Relaxed crystal structures

Sr2UF8 (I4/mmm), relaxed in r2SCAN+U:
{"group": "I4/mmm", "cell": {"a": 5.873, "c": 11.057}, "sites": [["Sr", "4d", 0, 0.5, 0.25], ["U", "2a", 0, 0, 0], ["F", "16m", 0.2212, 0.2212, 0.1246]]}

AgUF6 (P42/mcm), relaxed in r2SCAN+U:
{"group": "P4_2/mcm", "cell": {"a": 5.503, "c": 7.943}, "sites": [["Ag", "2c", 0.5, 0.5, 0], ["U", "2b", 0, 0, 0.25], ["F", "4i", 0.1586, 0.1586, 0], ["F", "8o", 0.261, 0.261, 0.3103]]}

Na3UF7 (P41), relaxed in r2SCAN+U:
{"group": "P4_1", "cell": {"a": 5.588, "c": 21.232}, "sites": [["U", "4a", 0.501, -0.0124, 0], ["Na", "4a", 0.0682, 0.5033, -0.0092], ["Na", "4a", 0.0159, 1.0024, 0.1367], ["Na", "4a", 0.4799, 0.5477, 0.1285], ["F", "4a", 0.28, 0.7544, 0.9333], ["F", "4a", 0.2348, 0.789, 0.0598], ["F", "4a", 0.7523, 0.7297, 0.9525], ["F", "4a", 0.3315, 0.2235, 0.9242], ["F", "4a", 0.8159, 0.2048, 0.9739], ["F", "4a", 0.3451, 0.2915, 0.0514], ["F", "4a", 0.7066, 0.8518, 0.083]]}

CaUF6 (P42/m), relaxed in r2SCAN+U:
{"group": "P4_2/m", "cell": {"a": 5.34, "c": 8.06}, "sites": [["Ca", "2b", 0.5, 0.5, 0], ["U", "2e", 0, 0, 0.25], ["F", "4j", 0.2051, 0.1533, 0], ["F", "8k", 0.318, 0.2332, 0.3218]]}

HgUF6 (P42/m), relaxed in r2SCAN+U:
{"group": "P4_2/m", "cell": {"a": 5.372, "c": 8.016}, "sites": [["Hg", "2b", 0.5, 0.5, 0], ["U", "2e", 0, 0, 0.25], ["F", "4j", 0.2028, 0.1412, 0], ["F", "8k", 0.3246, 0.2249, 0.3215]]}

Na2UF8 (I4/mmm), relaxed in r2SCAN+U:
{"group": "I4/mmm", "cell": {"a": 5.495, "c": 10.473}, "sites": [["Na", "4d", 0, 0.5, 0.25], ["U", "2a", 0, 0, 0], ["F", "16m", 0.2216, 0.2216, 0.1183]]}

NaLiUF8 (I-4), relaxed in r2SCAN+U:
{"group": "I-4", "cell": {"a": 5.22, "c": 10.637}, "sites": [["U", "2a", 0, 0, 0], ["Li", "2c", 0, 0.5, 0.25], ["Na", "2d", 0, 0.5, 0.75], ["F", "8g", 0.1425, 0.2212, 0.1604], ["F", "8g", 0.3097, 0.8018, 0.0719]]}

KLiUF8 (I-4), relaxed in r2SCAN+U:
{"group": "I-4", "cell": {"a": 5.416, "c": 11.344}, "sites": [["U", "2a", 0, 0, 0], ["Li", "2c", 0, 0.5, 0.25], ["K", "2d", 0, 0.5, 0.75], ["F", "8g", 0.1055, 0.218, 0.1573], ["F", "8g", 0.313, 0.8213, 0.0559]]}

KLiUF8 (I-4), relaxed in HSE06:
{"group": "I-4", "cell": {"a": 5.533, "c": 11.292}, "sites": [["U", "2a", 0, 0, 0], ["Li", "2c", 0, 0.5, 0.25], ["K", "2d", 0, 0.5, 0.75], ["F", "8g", 0.0996, 0.214, 0.1571], ["F", "8g", 0.3063, 0.832, 0.0551]]}

AgUF6 (R-3), relaxed in r2SCAN+U:
{"group": "R-3", "cell": {"a": 5.341, "c": 17.174}, "sites": [["U", "3a", 0, 0, 0], ["Ag", "3b", 0, 0, 0.5], ["F", "18f", 0.3102, 0.3205, 0.0717]]}

AgUF6 (Ia-3), relaxed in r2SCAN+U:
{"group": "Ia-3", "cell": {"a": 10.022}, "sites": [["U", "8a", 0, 0, 0], ["Ag", "8b", 0.25, 0.25, 0.25], ["F", "48e", 0.1572, 0.936, 0.1204]]}
